Relaxed structures: In0.125Ga0.875As/In0.1875Al0.5Ga0.3125As on In0.125Ga0.875As(001)

Each layer is strained to the substrate's lattice, and an alloy is one quasirandom cell.

Bulk In0.1875Al0.5Ga0.3125As, strained in its (001) plane (8 Al, 16 As, 5 Ga and 3 In atoms), relaxed in r2SCAN+rVV10:
32
Lattice="8.0681 0 0 0 8.0681 0 0 0 11.5449" pbc="T T T"
In 8.067 0.001 0.723
Al 0.002 4.035 0.712
Al 4.033 4.033 0.722
Al 4.032 8.067 0.724
As 2.031 4.033 2.138
As 6.039 4.033 2.136
As 2.124 0.004 2.224
As 5.939 0.001 2.226
Al 2.065 2.034 3.589
Al 6.001 2.033 3.584
Ga 2.069 6.037 3.582
Al 6.004 6.034 3.578
As 8.066 2.018 4.873
As -0.001 6.049 4.874
As 4.034 2.03 5.078
As 4.038 6.037 5.076
In 0 4.035 6.497
Al 4.032 4.035 6.501
Ga 4.032 8.065 6.506
In 8.067 8.066 6.491
As 5.961 0.001 8.019
As 2.12 4.033 8
As 5.945 4.033 8
As 2.104 8.067 8.017
Ga 2.067 2.028 9.407
Al 6.009 2.03 9.405
Ga 2.063 6.039 9.406
Ga 6.004 6.04 9.403
As 0.002 2.11 10.741
As -0.001 5.962 10.743
As 4.04 2.015 10.872
As 4.034 6.05 10.872

A superlattice of the two layers (14 Al, 48 As, 26 Ga and 8 In atoms), relaxed in r2SCAN:
96
Lattice="8.0681 0 0 0 8.0681 0 0 0 34.439" pbc="T T T"
Ga 0.027 4.06 0.664
Ga 4.014 4.054 0.703
Ga 4.006 8.048 0.668
In 0.026 8.055 0.652
As 6.064 4.132 2.041
As 2.012 4.038 2.137
As 5.961 7.972 2.104
As 2.103 0.003 2.203
Ga 2.031 2.033 3.582
In 6.042 2.034 3.56
Ga 2.029 6.041 3.577
Ga 6.039 6.038 3.566
As 4.036 6.037 4.997
As 8.066 6.053 4.978
As 0.087 2.016 5.057
As 3.949 2.026 5.076
Ga 0.014 4.049 6.424
Ga 4.02 4.048 6.424
Ga 0.014 8.053 6.424
Ga 4.019 8.051 6.426
As 6.052 0 7.823
As 2.03 4.048 7.829
As 6.038 4.034 7.807
As 2.015 8.055 7.845
Ga 2.03 2.027 9.23
Ga 6.036 2.027 9.228
Ga 2.029 6.042 9.229
Ga 6.034 6.041 9.225
As 8.067 2.1 10.599
As 0.008 5.97 10.579
As 4.019 6.062 10.649
As 4.032 2.004 10.67
Ga 4.021 4.046 12.045
Ga 0.018 4.049 12.068
In 0.017 8.056 12.104
Ga 4.015 8.052 12.101
As 6.038 4.114 13.421
As 2.037 4.033 13.5
As 2.109 0.004 13.636
As 5.955 7.975 13.558
Ga 2.057 2.059 14.983
In 6.021 2.054 14.993
Ga 2.048 6.012 14.972
Ga 6.014 6.001 14.969
As 8.065 5.948 16.332
As 0.103 2.118 16.433
As 4.031 6.02 16.433
As 3.937 2.034 16.535
Al 0.022 4.059 17.892
Al 4.016 4.052 17.894
In 0.017 8.04 17.886
Al 4.013 8.039 17.85
As 6.038 4.038 19.282
As 2.034 4.058 19.326
As 2.135 8.051 19.39
As 5.929 8.065 19.351
Al 2.068 2.032 20.733
Al 5.999 2.03 20.718
Al 6.001 6.039 20.721
Ga 2.071 6.043 20.773
As 8.064 2.017 22.011
As 8.056 6.052 22.033
As 4.037 2.031 22.219
As 4.05 6.038 22.236
Ga 4.035 0.001 23.65
In 8.062 0.005 23.639
Al 4.036 4.031 23.648
In 8.064 4.03 23.645
As 2.123 4.033 25.145
As 2.105 0.001 25.157
As 5.958 0.005 25.164
As 5.941 4.029 25.15
Ga 2.071 2.025 26.55
Al 6.005 2.027 26.549
Ga 2.067 6.043 26.549
Ga 6.001 6.044 26.545
As -0.001 2.106 27.871
As 8.067 5.967 27.878
As 4.042 2.004 28.019
As 4.036 6.063 28.024
Al 4.036 0.003 29.443
In 8.063 0.004 29.403
Al -0.001 4.032 29.374
Al 4.037 4.03 29.392
As 2.027 4.019 30.781
As 6.043 4.03 30.798
As 2.103 0.012 30.923
As 5.96 0.005 30.942
Ga 2.049 6.008 32.225
Al 2.046 2.059 32.272
Al 6.022 2.06 32.278
Al 6.023 6.01 32.26
As 0.003 2.123 33.615
As 0.02 5.957 33.575
As 4.03 2.04 33.73
As 4.013 6.027 33.689
